Relaxed structures from a DFT study of N on O's site in amorphous In-Ga-Zn oxide (In:Ga:Zn = 4:1:1)

They can include metastable forms and reference structures, such as a clean host or a free molecule. Learned potentials proposed many of the starting structures, and made any amorphous part.

A periodic cell (Ga12In48NO101Zn12, charge -1), relaxed in HSE06:
174
Lattice="13.1745 0 0 0 13.1745 0 0 0 13.1745" pbc="T T T"
O 6.95 9.375 0.036
In 7.706 0.341 0.214
In 10.334 3.863 0.278
Zn 3.658 8.662 0.315
In 5.668 11.018 0.316
Ga 2.926 0.168 0.436
O 1.215 12.729 0.415
O 7.769 6.552 0.571
Ga 11.178 7.196 0.613
O 1.392 3.434 0.775
N 13.007 7.271 0.93
Ga 10.711 10.739 0.863
O 4.857 7.005 0.962
Ga 6.532 7.865 0.972
O 6.243 1.806 1.113
O 4.217 4.221 1.221
O 2.096 9.745 1.235
O 12.622 10.47 1.151
In 0.673 5.443 1.265
O 8.915 1.577 1.441
Zn 12.956 2.549 1.355
O 4.067 12.187 1.355
O 11.192 12.501 1.402
O 3.482 1.583 1.467
O 6.958 12.236 1.736
O 12.011 4.274 1.822
O 4.773 9.683 1.847
O 9.225 4.315 1.995
Ga 2.836 3.187 2.073
In 0.018 12.419 2.075
Zn 5.324 0.364 2.178
In 7.571 3.034 2.185
O 10.216 7.278 2.219
In 0.372 8.816 2.195
O 9.673 10.239 2.343
Ga 3.22 10.805 2.364
O 2.339 5.778 2.506
In 10.436 0.823 2.554
In 4.88 5.551 2.643
In 8.413 6.298 2.589
O 12.624 1.2 2.72
O 7.016 7.947 2.757
Zn 8.27 11.473 2.988
O 6.814 4.951 3.144
O 1.762 11.983 3.138
Ga 10.284 8.787 3.299
O 1.597 3.031 3.498
In 10.801 4.263 3.548
O 12.061 9.035 3.69
In 5.588 9.181 3.711
O 4.243 3.549 3.826
Ga 2.466 6.995 3.833
O 4.377 7.286 3.791
O 1.674 8.609 3.929
O 10.275 2.297 4.045
O 4.872 0.502 4.064
O 9.518 12.78 4.086
O 7.162 2.464 4.178
O 3.894 10.757 4.177
O 6.952 10.783 4.346
O 9.383 5.523 4.477
In 13.128 2.057 4.582
Ga 5.349 2.253 4.588
O 9.273 8.418 4.765
In 2.722 12.812 4.781
O 12.433 4.013 4.865
In 2.547 3.956 5.054
In 8.824 1.414 5.267
In 7.685 4.639 5.322
O 2.681 5.966 5.329
Zn 2.412 9.841 5.3
Zn 12.451 8.661 5.506
In 5.821 12.165 5.483
O 12.502 0.3 5.581
O 1.753 1.305 5.733
O 6.079 8.449 5.737
In 10.841 12.165 5.686
In 4.707 6.747 5.788
In 7.971 9.579 5.882
O 5.878 5.15 6.13
Zn 9.699 7.016 6.139
O 7.223 0.361 6.244
O 1.647 11.529 6.199
Zn 12.215 5.217 6.316
O 11.743 10.394 6.334
O 5.147 2.368 6.41
O 4.124 12.917 6.441
O 11.667 7.135 6.463
O 8.36 3.058 6.569
O 9.223 11.089 6.601
O 0.972 8.68 6.83
O 9.886 0.483 6.909
O 3.687 9.8 6.885
Ga 0.49 0.524 7.122
O 2.641 3.675 7.055
O 8.447 5.797 7.152
O 6.58 10.878 7.236
In 3.402 1.792 7.406
O 3.721 7.222 7.484
O 9.034 8.545 7.516
In 6.78 2.088 7.629
O 0.566 5.528 7.563
In 0.252 10.569 7.571
In 5.512 9.12 7.729
In 3.18 11.701 7.79
O 12.762 1.994 7.905
O 11.285 4.588 7.922
In 8.135 12.399 7.852
Zn 6.33 5.453 8.009
Ga 2.592 8.615 8.031
In 2.627 5.47 8.241
In 10.308 10.068 8.209
O 12.697 12.436 8.249
O 2.037 0.403 8.292
In 9.306 4.257 8.276
In 12.94 7.349 8.274
In 10.993 1.048 8.53
O 6.475 7.388 8.588
In 13.06 3.87 8.788
O 12.178 9.328 8.849
O 1.989 10.261 8.862
O 6.952 3.734 8.969
O 7.087 0.603 9.085
O 4.56 5.344 9.148
O 9.579 2.425 9.235
O 1.766 7.361 9.213
In 8.531 7.482 9.206
O 9.722 11.908 9.205
O 4.206 1.849 9.379
O 4.418 9.02 9.519
O 1.685 4.287 9.743
O 4.124 12.166 9.652
O 9.293 5.676 9.997
In 5.141 3.663 10.242
O 9.769 9.09 10.199
Zn 13.025 12.248 10.174
In 5.205 7.191 10.316
In 2.508 0.626 10.369
O 12.42 6.986 10.392
O 11.649 0.599 10.5
In 5.537 0.298 10.567
In 3.253 10.464 10.578
O 12.143 3.785 10.727
In 8.209 2.3 10.75
Zn 11.149 5.537 10.81
In 11.829 9.03 10.99
O 1.604 11.944 10.986
O 7.552 7.671 11.084
In 10.17 12.303 11.221
O 0.959 1.799 11.261
In 1.385 7.204 11.267
Ga 12.281 2.07 11.414
O 6.209 2.173 11.371
O 11.995 11.143 11.433
O 5.865 5.471 11.499
O 0.763 9.126 11.576
In 1.717 3.666 11.714
O 8.947 0.679 11.777
O 3.568 7.394 11.751
O 3.792 3.629 11.862
In 7.986 5.706 11.87
O 3.758 0.694 12.048
In 8.693 9.193 12.08
O 6.399 12.411 12.125
O 8.65 3.76 12.19
O 3.999 10.253 12.409
O 1.735 5.599 12.503
In 4.053 5.571 12.747
O 10.56 5.82 12.689
In 0.843 10.826 12.712
O 9.383 11.127 12.746
O 10.664 8.791 12.895
O 11.635 2.264 13.103
Zn 4.792 2.368 13.062
